Relaxed surfaces of TlTa4C16Hf16Sb8 (R3m)

Miller indices refer to the conventional cell with roughly a = 6.5 Å, c = 62.2 Å. A slab's termination, or an adsorbate's site, needn't be the most stable one. Unless it was free, the lattice is the bulk crystal's, which may come from another functional.

A (0001) slab (32 C, 32 Hf, 16 Sb, 8 Ta and 2 Tl atoms), relaxed in r2SCAN+rVV10 with the first 72 atoms held:
90
Lattice="6.546 0 0 0 11.3381 0 0 0 35.678" pbc="T T F"
Hf 0 0 12.642
Hf 3.273 0.005 12.65
Hf 1.641 2.832 12.65
Hf 4.905 2.832 12.65
Hf 0 5.674 12.65
Hf 3.273 5.669 12.642
Hf 1.632 8.501 12.65
Hf 4.914 8.501 12.65
C 1.635 0.944 13.832
C 4.911 0.944 13.832
C 0 3.779 13.826
C 3.273 3.781 13.832
C 1.638 6.613 13.832
C 4.908 6.613 13.832
C 3.273 9.448 13.826
C 0 9.45 13.832
Hf 0 1.889 15.226
Hf 3.273 1.89 15.227
Hf 1.637 4.724 15.226
Hf 4.909 4.724 15.226
Hf 0 7.559 15.227
Hf 3.273 7.558 15.226
Hf 1.636 10.393 15.226
Hf 4.91 10.393 15.226
C 0 0 16.555
C 3.273 0 16.556
C 1.636 2.835 16.556
C 4.91 2.835 16.556
C 0 5.669 16.556
C 3.273 5.669 16.555
C 1.637 8.504 16.556
C 4.909 8.504 16.556
Ta 1.636 0.945 17.796
Ta 4.91 0.945 17.796
Ta 0 3.779 17.795
Ta 3.273 3.779 17.796
Ta 1.637 6.614 17.796
Ta 4.909 6.614 17.796
Ta 0 9.448 17.796
Ta 3.273 9.448 17.795
C 0 1.89 19.036
C 3.273 1.89 19.036
C 1.636 4.724 19.036
C 4.91 4.724 19.036
C 0 7.559 19.036
C 3.273 7.559 19.036
C 1.637 10.393 19.036
C 4.909 10.393 19.036
Hf 0 0 20.367
Hf 3.273 0 20.366
Hf 1.636 2.835 20.366
Hf 4.91 2.835 20.366
Hf 0 5.669 20.366
Hf 3.273 5.669 20.367
Hf 1.637 8.504 20.366
Hf 4.909 8.504 20.366
C 1.636 0.944 21.761
C 4.91 0.944 21.761
C 0 3.779 21.766
C 3.273 3.78 21.761
C 1.637 6.613 21.761
C 4.909 6.613 21.761
C 0 9.449 21.761
C 3.273 9.448 21.766
Hf 0 1.887 22.947
Hf 3.273 1.89 22.94
Hf 1.639 4.725 22.947
Hf 4.907 4.725 22.947
Hf 0 7.559 22.94
Hf 3.273 7.556 22.947
Hf 1.634 10.394 22.947
Hf 4.912 10.394 22.947
Tl 0 0.032 7.756
Sb 1.638 4.742 10.242
Sb 4.908 4.742 10.242
Sb 0 7.541 10.25
Sb 3.273 7.521 10.242
Sb 3.273 1.905 10.258
Sb 0 1.958 10.306
Sb 1.663 10.358 10.303
Sb 4.883 10.358 10.303
Sb 1.65 2.814 25.288
Sb 4.896 2.814 25.288
Sb 0 5.727 25.286
Sb 3.273 5.674 25.337
Sb 1.644 8.522 25.349
Sb 4.902 8.522 25.349
Sb 0 11.335 25.343
Sb 3.273 11.285 25.35
Tl 0 3.817 27.881

A (01-18) slab (48 C, 48 Hf, 24 Sb, 12 Ta and 3 Tl atoms), relaxed in r2SCAN+rVV10 with the first 45 atoms held:
135
Lattice="6.546 0 0 0 25.6147 0 0 0 27.809" pbc="T T F"
Tl 3.273 5.034 12.076
Sb 0 8.364 12.17
Sb 3.273 8.405 12.172
Hf 1.632 10.863 12.829
Hf 4.914 10.863 12.829
C 0 12.377 12.761
C 3.273 12.372 12.759
Hf 1.636 14.06 12.822
Hf 4.91 14.06 12.822
C 0 15.69 12.844
C 3.273 15.691 12.845
Ta 1.636 17.25 12.814
Ta 4.91 17.25 12.814
C 0 18.808 12.783
C 3.273 18.808 12.783
Hf 1.636 20.439 12.805
Hf 4.91 20.439 12.805
Hf 1.639 23.638 12.802
Hf 4.907 23.638 12.802
C 0 22.127 12.868
C 3.273 22.123 12.865
Sb 0 0.502 13.424
Sb 3.273 0.526 13.462
Sb 1.617 6.712 14.488
Sb 4.929 6.712 14.488
Hf 0 9.194 15.112
Hf 3.273 9.185 15.111
C 1.638 10.703 15.051
C 4.908 10.703 15.051
Hf 0 12.388 15.112
Hf 3.273 12.386 15.111
C 1.637 14.018 15.133
C 4.909 14.018 15.133
Ta 0 15.577 15.102
Ta 3.273 15.575 15.101
C 1.637 17.135 15.072
C 4.909 17.135 15.072
Hf 0 18.767 15.094
Hf 3.273 18.766 15.093
Hf 0 21.963 15.093
Hf 3.273 21.96 15.087
C 1.636 20.45 15.154
C 4.91 20.45 15.154
Sb 1.651 24.43 15.733
Sb 4.895 24.43 15.733
Sb 0 3.223 6.872
Sb 0 12.046 7.331
Tl 0 8.837 7.384
Sb 3.273 11.93 7.426
Hf 1.609 1.069 7.925
Hf 4.937 1.069 7.925
C 3.273 25.252 8.1
Sb 3.273 3.532 8.196
Hf 1.641 14.319 8.223
Hf 4.905 14.319 8.223
C 0 15.774 8.203
C 3.273 15.776 8.196
C 0 22.003 8.235
C 3.273 22 8.237
C 0 25.241 8.175
C 0 18.98 8.297
C 3.273 18.981 8.302
Hf 1.637 23.579 8.303
Hf 4.909 23.579 8.303
Hf 1.636 17.423 8.359
Hf 4.91 17.423 8.359
Ta 1.637 20.504 8.48
Ta 4.909 20.504 8.48
Sb 1.664 10.09 9.891
Sb 4.882 10.09 9.891
C 1.635 14.063 10.441
C 4.911 14.063 10.441
Hf 0 25.299 10.45
Hf 3.273 25.282 10.436
Hf 0 12.534 10.495
Hf 3.273 12.546 10.509
C 1.635 20.452 10.535
C 4.911 20.452 10.535
C 1.636 23.764 10.539
C 4.91 23.764 10.539
Sb 1.674 2.267 10.618
Sb 4.872 2.267 10.618
Hf 0 15.714 10.569
Hf 3.273 15.717 10.571
C 1.637 17.349 10.558
C 4.909 17.349 10.558
Ta 0 18.885 10.624
Ta 3.273 18.882 10.623
Hf 0 22.108 10.6
Hf 3.273 22.106 10.597
Sb 0 4.981 17.257
Hf 1.637 10.721 17.319
Hf 4.909 10.721 17.319
Ta 1.637 13.948 17.294
Ta 4.909 13.948 17.294
Hf 1.636 17.114 17.344
Hf 4.91 17.114 17.344
C 0 9.053 17.369
C 3.273 9.061 17.371
C 0 12.376 17.38
C 3.273 12.375 17.379
C 0 15.479 17.358
C 3.273 15.48 17.358
Hf 1.635 20.295 17.398
Hf 4.911 20.295 17.398
Hf 1.65 7.527 17.488
Hf 4.896 7.527 17.488
C 0 18.769 17.465
C 3.273 18.77 17.466
Sb 3.273 4.929 17.57
Sb 0 22.789 18.046
Sb 3.273 22.763 18.1
Tl 0 2.398 19.215
Ta 0 12.325 19.434
Ta 3.273 12.327 19.434
Hf 0 9.25 19.615
Hf 3.273 9.251 19.614
C 1.637 13.857 19.614
C 4.909 13.857 19.614
Hf 0 15.412 19.557
Hf 3.273 15.413 19.557
C 1.635 10.834 19.677
C 4.911 10.834 19.677
C 1.637 17.067 19.713
C 4.909 17.067 19.713
Hf 0 18.525 19.678
Hf 3.273 18.527 19.679
C 1.65 7.598 19.777
C 4.896 7.598 19.777
Hf 0 6.152 19.937
Hf 3.273 6.171 20.15
Sb 1.633 20.925 20.464
Sb 4.913 20.925 20.464
Sb 1.413 4.257 21.672
Sb 5.133 4.257 21.672

A (01-18) slab (80 C, 80 Hf, 40 Sb, 20 Ta and 5 Tl atoms), relaxed in r2SCAN+rVV10 with the first 45 atoms held:
225
Lattice="6.546 0 0 0 25.6147 0 0 0 36.9619" pbc="T T F"
Tl 0 1.688 16.653
Sb 3.273 5.018 16.746
Sb 0 5.059 16.748
C 0 9.026 17.336
C 3.273 9.031 17.337
Hf 1.641 7.517 17.406
Hf 4.905 7.517 17.406
Hf 1.637 10.714 17.399
Hf 4.909 10.714 17.399
C 0 12.345 17.422
C 3.273 12.344 17.42
Ta 1.637 13.904 17.391
Ta 4.909 13.904 17.391
C 0 15.462 17.359
C 3.273 15.463 17.359
Hf 1.637 17.093 17.381
Hf 4.909 17.093 17.381
C 0 18.778 17.441
C 3.273 18.781 17.445
Hf 1.634 20.293 17.378
Hf 4.912 20.293 17.378
Sb 0 22.795 18.039
Sb 3.273 22.771 18.001
Sb 1.656 3.366 19.064
Sb 4.89 3.366 19.064
C 1.635 7.357 19.628
C 4.911 7.357 19.628
C 1.636 13.79 19.648
C 4.91 13.79 19.648
Hf 0 5.839 19.687
Hf 3.273 5.848 19.688
Hf 0 9.041 19.688
Hf 3.273 9.042 19.688
C 1.636 10.672 19.709
C 4.91 10.672 19.709
Ta 0 12.23 19.678
Ta 3.273 12.231 19.679
Hf 0 15.42 19.67
Hf 3.273 15.421 19.67
C 1.637 17.104 19.731
C 4.909 17.104 19.731
Hf 0 18.614 19.664
Hf 3.273 18.618 19.669
Sb 1.622 21.084 20.309
Sb 4.924 21.084 20.309
Sb 0 3.052 6.546
Sb 0 12.044 7.323
Tl 0 8.836 7.364
Sb 3.273 11.906 7.437
Hf 1.611 0.972 7.743
Hf 4.935 0.972 7.743
Sb 3.273 3.44 7.806
C 3.273 25.165 7.986
C 0 25.16 8.065
Hf 1.64 14.309 8.238
Hf 4.906 14.309 8.238
C 0 15.761 8.225
C 3.273 15.762 8.216
C 0 21.946 8.242
C 0 18.948 8.346
C 3.273 18.949 8.349
C 3.273 21.944 8.252
Hf 1.638 23.509 8.26
Hf 4.908 23.509 8.26
Hf 1.636 17.402 8.402
Hf 4.91 17.402 8.402
Ta 1.636 20.462 8.522
Ta 4.91 20.462 8.522
Sb 1.675 10.074 9.873
Sb 4.871 10.074 9.873
Sb 1.666 2.306 10.328
Sb 4.88 2.306 10.328
Hf 0 25.288 10.321
Hf 3.273 25.284 10.33
Hf 0 12.527 10.481
Hf 3.273 12.539 10.5
C 1.635 14.05 10.45
C 4.911 14.05 10.45
C 1.638 23.762 10.492
C 4.908 23.762 10.492
Hf 0 15.698 10.596
Hf 3.273 15.701 10.597
C 1.636 17.336 10.601
C 4.91 17.336 10.601
C 1.635 20.442 10.573
C 4.911 20.442 10.573
Hf 0 22.099 10.612
Hf 3.273 22.098 10.612
Ta 0 18.86 10.682
Ta 3.273 18.86 10.682
Sb 0 8.384 12.09
Sb 3.273 8.331 12.155
C 3.273 12.35 12.735
C 0 12.351 12.73
Tl 3.273 3.879 12.84
Hf 1.634 10.844 12.818
Hf 4.912 10.844 12.818
Hf 1.635 14.025 12.825
Hf 4.911 14.025 12.825
C 0 18.8 12.85
C 3.273 18.797 12.849
Hf 1.633 23.698 12.765
Hf 4.913 23.698 12.765
C 0 15.664 12.871
C 3.273 15.665 12.871
Ta 1.637 17.222 12.862
Ta 4.909 17.222 12.862
Hf 1.635 20.468 12.852
Hf 4.911 20.468 12.852
C 0 22.157 12.896
C 3.273 22.159 12.893
Sb 0 0.656 13.098
Sb 3.273 0.546 13.269
Sb 1.624 6.71 14.456
Sb 4.922 6.71 14.456
C 1.637 10.692 15.047
C 4.909 10.692 15.047
Hf 0 9.177 15.097
Hf 3.273 9.177 15.103
Hf 0 12.371 15.11
Hf 3.273 12.372 15.109
C 1.635 14.005 15.14
C 4.911 14.005 15.14
Ta 0 15.551 15.108
Ta 3.273 15.552 15.109
C 1.638 17.126 15.1
C 4.908 17.126 15.1
Hf 0 18.764 15.105
Hf 3.273 18.764 15.105
Hf 0 22.003 15.098
Hf 3.273 21.987 15.095
C 1.635 20.465 15.184
C 4.911 20.465 15.184
Sb 1.662 24.488 15.68
Sb 4.884 24.488 15.68
Sb 0 1.582 21.431
Sb 3.273 1.63 21.422
Tl 3.273 23.904 21.484
C 0 5.668 21.886
C 3.273 5.665 21.885
C 0 12.131 21.924
C 3.273 12.13 21.924
Hf 1.631 4.136 21.981
Hf 4.915 4.136 21.981
Hf 1.636 7.372 21.964
Hf 4.91 7.372 21.964
C 0 9.007 21.967
C 3.273 9.008 21.968
Ta 1.637 10.584 21.958
Ta 4.909 10.584 21.958
Hf 1.637 13.765 21.955
Hf 4.909 13.765 21.955
C 0 15.444 22.022
C 3.273 15.445 22.024
Hf 1.636 16.96 21.967
Hf 4.91 16.96 21.967
Sb 0 19.443 22.63
Sb 3.273 19.438 22.637
Sb 1.612 25.551 23.923
Sb 4.934 25.551 23.923
C 1.639 3.992 24.188
C 4.907 3.992 24.188
Hf 0 5.676 24.222
Hf 3.273 5.675 24.221
C 1.636 7.345 24.22
C 4.91 7.345 24.22
Ta 0 8.92 24.205
Ta 3.273 8.918 24.205
C 1.637 10.475 24.194
C 4.909 10.475 24.194
Hf 0 12.114 24.233
Hf 3.273 12.113 24.233
Hf 0 15.29 24.248
Hf 3.273 15.289 24.25
Hf 0 2.456 24.325
Hf 3.273 2.45 24.322
C 1.637 13.784 24.324
C 4.909 13.784 24.324
Sb 1.639 17.749 24.979
Sb 4.907 17.749 24.979
Ta 1.637 7.29 26.391
Ta 4.909 7.29 26.391
Hf 1.637 4.063 26.474
Hf 4.909 4.063 26.474
C 0 5.713 26.502
C 3.273 5.712 26.501
C 0 8.815 26.466
C 3.273 8.814 26.467
Hf 1.636 10.447 26.466
Hf 4.91 10.447 26.466
C 0 2.392 26.594
C 3.273 2.402 26.595
C 0 12.099 26.603
C 3.273 12.099 26.604
Hf 1.636 13.615 26.556
Hf 4.91 13.615 26.556
Sb 0 23.927 26.61
Hf 1.652 0.878 26.782
Hf 4.894 0.878 26.782
Sb 3.273 23.887 26.986
Sb 0 16.094 27.254
Sb 3.273 16.076 27.284
Ta 0 5.7 28.556
Ta 3.273 5.702 28.557
C 1.637 7.218 28.727
C 4.909 7.218 28.727
Hf 0 8.76 28.668
Hf 3.273 8.76 28.668
Tl 0 21.443 28.713
Hf 0 2.654 28.836
Hf 3.273 2.657 28.836
C 1.635 4.223 28.837
C 4.911 4.223 28.837
C 1.636 10.406 28.843
C 4.91 10.406 28.843
Hf 0 11.859 28.813
Hf 3.273 11.859 28.813
C 1.648 1.013 29.063
C 4.898 1.013 29.063
Hf 0 25.183 29.256
Hf 3.273 25.224 29.503
Sb 1.636 14.252 29.628
Sb 4.91 14.252 29.628
Sb 1.412 23.375 31.089
Sb 5.134 23.375 31.089

A (0001) slab (16 C, 16 Hf, 8 Sb, 4 Ta and 1 Tl atoms), relaxed in r2SCAN+rVV10 with the first 28 atoms held:
45
Lattice="6.546 0 0 -3.273 5.669 0 0 0 32.8563" pbc="T T F"
Hf 0 0 12.642
Hf 3.273 0.005 12.65
Hf 1.641 2.832 12.65
Hf 4.905 2.832 12.65
C 1.635 0.944 13.832
C 4.911 0.944 13.832
C 0 3.779 13.826
C 3.273 3.781 13.832
Hf 0 1.889 15.226
Hf 3.273 1.89 15.227
Hf -1.637 4.724 15.226
Hf 1.637 4.724 15.226
C 0 0 16.555
C 3.273 0 16.556
C -1.636 2.835 16.556
C 1.636 2.835 16.556
Ta 1.636 0.945 17.796
Ta 4.91 0.945 17.796
Ta 0 3.779 17.795
Ta 3.273 3.779 17.796
C 0 1.89 19.036
C 3.273 1.89 19.036
C -1.636 4.724 19.036
C 1.636 4.724 19.036
Hf 0 0 20.367
Hf 3.273 0 20.366
Hf -1.636 2.835 20.366
Hf 1.636 2.835 20.366
Tl 0 0 7.762
Sb 0 1.916 10.297
Sb 3.273 1.89 10.258
Sb -1.613 4.711 10.297
Sb 1.613 4.711 10.297
C 1.636 0.945 21.765
C 4.91 0.945 21.765
C 0 3.779 21.764
C 3.273 3.779 21.765
Hf 0 1.89 22.946
Hf 3.273 1.89 22.945
Hf -1.636 4.724 22.946
Hf 1.636 4.724 22.946
Sb 0 0 25.349
Sb 3.273 0 25.349
Sb -1.636 2.835 25.349
Sb 1.636 2.835 25.349

A (01-15) slab (32 C, 32 Hf, 16 Sb, 8 Ta and 2 Tl atoms), relaxed in r2SCAN+rVV10 with the first 33 atoms held:
90
Lattice="6.546 0 0 3.273 22.7343 0 0 0 25.3348" pbc="T T F"
Hf 1.636 1.944 10.727
Hf 4.91 1.944 10.727
C 3.273 0.341 11.034
C 6.546 0.342 11.034
Ta 4.909 21.556 11.378
Ta 8.183 21.556 11.378
C 3.273 20.034 11.721
C 6.546 20.035 11.722
Hf 4.909 18.433 12.028
Hf 8.183 18.433 12.028
C 3.273 16.772 12.307
C 6.546 16.766 12.306
Sb 3.273 12.722 12.536
Sb 6.546 12.763 12.529
Hf 3.273 3.892 12.656
Hf 6.546 3.897 12.661
Hf 4.905 15.303 12.679
Hf 8.187 15.303 12.679
Sb 1.651 6.442 12.791
Sb 4.895 6.442 12.791
C 1.636 2.427 13.026
C 4.91 2.427 13.026
Tl 6.546 9.442 13.114
Hf 3.273 0.765 13.305
Hf 6.546 0.766 13.305
C 4.91 21.898 13.612
C 8.182 21.898 13.612
Ta 3.273 20.378 13.956
Ta 6.546 20.376 13.955
C 4.91 18.857 14.3
C 8.182 18.857 14.3
Hf 3.273 17.255 14.607
Hf 6.546 17.254 14.607
Sb 1.854 7.647 5.459
Sb 4.692 7.647 5.459
Hf 6.546 5.908 7.144
Hf 3.273 5.991 7.411
Tl 3.273 9.832 7.575
C 1.627 4.571 7.765
C 4.919 4.571 7.765
Hf 3.273 2.968 8.22
Hf 6.546 2.964 8.22
C 1.638 1.386 8.452
C 4.908 1.386 8.452
Ta 3.273 22.704 8.992
Ta 6.546 22.709 8.992
C 4.909 21.157 9.151
C 8.183 21.157 9.151
Sb 6.546 7.585 9.458
Hf 3.273 19.636 9.538
Hf 6.546 19.635 9.54
C 4.912 17.976 9.717
C 8.18 17.976 9.717
Sb 4.884 14.008 9.834
Sb 8.208 14.008 9.834
Hf 1.617 5.04 9.993
Hf 4.929 5.04 9.993
Sb 3.273 7.574 9.953
Hf 6.546 16.55 10.093
Hf 3.273 16.558 10.095
C 3.273 3.584 10.402
C 6.546 3.571 10.399
C 4.91 15.627 14.931
C 8.182 15.627 14.931
Hf 1.645 2.646 15.24
Hf 4.901 2.646 15.24
Hf 6.546 14.141 15.305
Hf 3.273 14.17 15.328
Sb 6.546 5.284 15.382
Sb 1.673 11.548 15.549
Sb 4.873 11.548 15.549
C 3.273 1.215 15.604
C 6.546 1.23 15.628
Sb 3.273 5.119 15.607
Hf 4.911 22.299 15.794
Hf 8.181 22.299 15.794
C 3.273 20.772 16.18
C 6.546 20.777 16.183
Ta 4.908 19.227 16.342
Ta 8.184 19.227 16.342
C 3.273 17.81 16.875
C 6.546 17.81 16.883
Hf 4.911 16.232 17.103
Hf 8.181 16.232 17.103
C 6.546 14.62 17.528
C 3.273 14.617 17.593
Hf 4.933 13.228 17.988
Hf 8.159 13.228 17.988
Sb 3.273 10.763 18.242
Sb 6.546 11.195 19.269

A (01-12) slab (32 C, 32 Hf, 16 Sb, 8 Ta and 2 Tl atoms), relaxed in r2SCAN+rVV10 with the first 50 atoms held:
90
Lattice="6.546 0 0 0 21.0205 0 0 0 29.9414" pbc="T T F"
Hf 1.636 2.357 12.179
Hf 4.91 2.357 12.179
Hf 0 18.151 12.185
Hf 3.273 18.153 12.184
Tl 0 10.212 12.654
C 0 0.879 12.869
C 3.273 0.879 12.869
C 1.635 16.61 12.864
C 4.911 16.61 12.864
Sb 1.651 7.224 13.077
Sb 4.895 7.224 13.077
Hf 0 4.725 13.574
Hf 3.273 4.719 13.571
Hf 0 15.269 13.578
Hf 3.273 15.278 13.575
Ta 1.636 20.51 13.576
Ta 4.91 20.51 13.576
Sb 1.656 12.772 14.094
Sb 4.89 12.772 14.094
C 1.636 3.389 14.289
C 4.91 3.389 14.289
C 0 19.119 14.282
C 3.273 19.12 14.282
Hf 0 1.848 14.967
Hf 3.273 1.847 14.967
Hf 1.636 17.642 14.972
Hf 4.91 17.642 14.972
C 0 16.101 15.649
C 1.637 0.37 15.658
C 4.909 0.37 15.658
C 3.273 16.095 15.65
Sb 3.273 6.719 15.841
Sb 0 6.756 15.864
Hf 1.634 4.216 16.359
Hf 4.912 4.216 16.359
Hf 1.632 14.767 16.37
Hf 4.914 14.767 16.37
Ta 0 20 16.364
Ta 3.273 19.999 16.364
Sb 3.273 12.268 16.849
Sb 0 12.23 16.865
C 0 2.88 17.076
C 3.273 2.884 17.078
C 1.637 18.611 17.07
C 4.909 18.611 17.07
Hf 1.637 1.338 17.755
Hf 4.909 1.338 17.755
Hf 0 17.133 17.761
Hf 3.273 17.132 17.761
Tl 3.273 9.192 18.231
Sb 1.909 6.397 5.571
Sb 4.637 6.397 5.571
Hf 0 5.306 7.76
Hf 3.273 5.472 7.989
C 1.632 4.168 8.666
C 4.914 4.168 8.666
Hf 0 2.724 9.505
Hf 3.273 2.731 9.503
Sb 0 7.513 9.529
C 1.638 1.25 10.11
C 4.908 1.25 10.11
Sb 3.273 7.645 10.1
Hf 1.619 5.176 10.712
Hf 4.927 5.176 10.712
Ta 0 0.012 10.979
Ta 3.273 0.017 10.977
C 0 3.853 11.471
C 3.273 3.861 11.463
C 1.636 19.555 11.49
C 4.91 19.555 11.49
C 0 20.951 18.449
C 1.636 15.635 18.476
C 4.91 15.635 18.476
C 3.273 20.95 18.451
Ta 1.637 19.474 18.963
Ta 4.909 19.474 18.963
Hf 0 14.291 19.204
Hf 3.273 14.319 19.22
C 0 18.235 19.833
C 3.273 18.232 19.827
Sb 1.659 11.844 20.093
Sb 4.887 11.844 20.093
Hf 1.636 16.758 20.431
Hf 4.91 16.758 20.431
C 0 15.295 21.235
C 3.273 15.314 21.306
Hf 1.613 14.067 22.036
Hf 4.933 14.067 22.036
Sb 3.273 11.771 22.926
Sb 0 12.481 23.846

A (01-18) slab (48 C, 48 Hf, 24 Sb, 12 Ta and 3 Tl atoms), relaxed in r2SCAN+rVV10 with the first 45 atoms held:
135
Lattice="6.546 0 0 0 25.6147 0 0 0 27.7038" pbc="T T F"
Sb 1.656 15.598 12.076
Sb 4.89 15.598 12.076
C 1.635 19.589 12.64
C 4.911 19.589 12.64
C 1.636 0.406 12.66
C 4.91 0.406 12.66
Hf 0 2.037 12.682
Hf 3.273 2.038 12.682
C 1.637 3.721 12.743
C 4.909 3.721 12.743
Hf 0 5.231 12.676
Hf 3.273 5.234 12.682
Hf 0 18.071 12.7
Hf 3.273 18.08 12.701
Hf 0 21.272 12.7
Hf 3.273 21.273 12.7
C 1.636 22.904 12.722
C 4.91 22.904 12.722
Ta 0 24.461 12.69
Ta 3.273 24.463 12.691
Sb 1.622 7.701 13.321
Sb 4.924 7.701 13.321
Tl 3.273 10.574 14.242
Sb 0 13.904 14.335
Sb 3.273 13.945 14.337
C 0 17.917 14.926
C 3.273 17.912 14.924
C 0 24.349 14.948
C 3.273 24.348 14.948
Hf 1.636 0.364 14.97
Hf 4.91 0.364 14.97
C 3.273 2.049 15.03
C 0 2.052 15.034
Hf 1.639 3.564 14.967
Hf 4.907 3.564 14.967
Hf 1.632 16.403 14.995
Hf 4.914 16.403 14.995
Hf 1.636 19.6 14.988
Hf 4.91 19.6 14.988
C 0 21.23 15.009
C 3.273 21.231 15.011
Ta 1.636 22.79 14.979
Ta 4.91 22.79 14.979
Sb 0 6.042 15.59
Sb 3.273 6.066 15.627
Sb 1.416 10.145 6.09
Sb 5.13 10.145 6.09
Sb 1.634 19.118 7.33
Sb 4.912 19.118 7.33
Hf 3.273 8.289 7.69
Hf 0 8.282 7.858
C 1.653 6.844 8.034
C 4.893 6.844 8.034
C 1.635 3.601 8.117
C 4.911 3.601 8.117
Hf 0 21.517 8.115
Hf 3.273 21.518 8.114
C 1.637 22.976 8.081
C 4.909 22.976 8.081
C 1.637 0.574 8.178
C 4.909 0.574 8.178
Hf 0 5.185 8.183
Hf 3.273 5.19 8.185
Hf 0 24.633 8.236
Hf 3.273 24.632 8.237
Ta 0 2.106 8.359
Ta 3.273 2.105 8.358
Tl 0 12.011 8.532
Sb 0 17.254 9.729
Sb 3.273 17.267 9.725
Hf 1.647 6.901 10.319
Hf 4.899 6.901 10.319
Sb 3.273 9.5 10.298
C 0 21.271 10.327
C 3.273 21.271 10.328
C 0 2.052 10.413
C 3.273 2.053 10.413
C 0 5.372 10.425
C 3.273 5.368 10.427
Hf 1.637 19.746 10.394
Hf 4.909 19.746 10.394
Hf 1.637 22.928 10.449
Hf 4.909 22.928 10.449
C 0 24.562 10.435
C 3.273 24.562 10.436
Ta 1.637 0.481 10.499
Ta 4.909 0.481 10.499
Hf 1.637 3.706 10.474
Hf 4.909 3.706 10.474
Sb 0 9.454 10.528
Sb 1.578 12.121 17.113
Sb 4.968 12.121 17.113
C 1.638 16.264 17.248
C 4.908 16.264 17.248
Hf 0 17.924 17.195
Hf 3.273 17.922 17.193
Ta 0 21.154 17.171
Ta 3.273 21.151 17.17
C 1.636 22.686 17.236
C 4.91 22.686 17.236
Hf 0 24.32 17.222
Hf 3.273 24.32 17.222
C 1.637 0.361 17.349
C 4.909 0.361 17.349
Hf 0 1.883 17.287
Hf 3.273 1.888 17.288
Hf 0 14.745 17.335
Hf 3.273 14.72 17.319
C 1.638 19.58 17.259
C 4.908 19.58 17.259
Sb 1.641 4.326 17.955
Sb 4.905 4.326 17.955
Tl 0 7.28 18.711
Ta 1.636 19.521 19.313
Ta 4.91 19.521 19.313
Hf 1.637 22.61 19.435
Hf 4.909 22.61 19.435
Hf 1.636 16.436 19.479
Hf 4.91 16.436 19.479
C 0 21.049 19.492
C 3.273 21.049 19.495
Hf 1.637 0.108 19.564
Hf 4.909 0.108 19.564
Sb 0 10.869 19.567
C 3.273 14.768 19.594
C 0 18.02 19.553
C 3.273 18.017 19.553
C 0 24.263 19.593
C 3.273 24.262 19.591
C 0 14.751 19.67
Hf 1.669 13.32 19.815
Hf 4.877 13.32 19.815
Sb 0 2.484 20.385
Sb 3.273 2.476 20.398
Sb 3.273 11.147 20.851
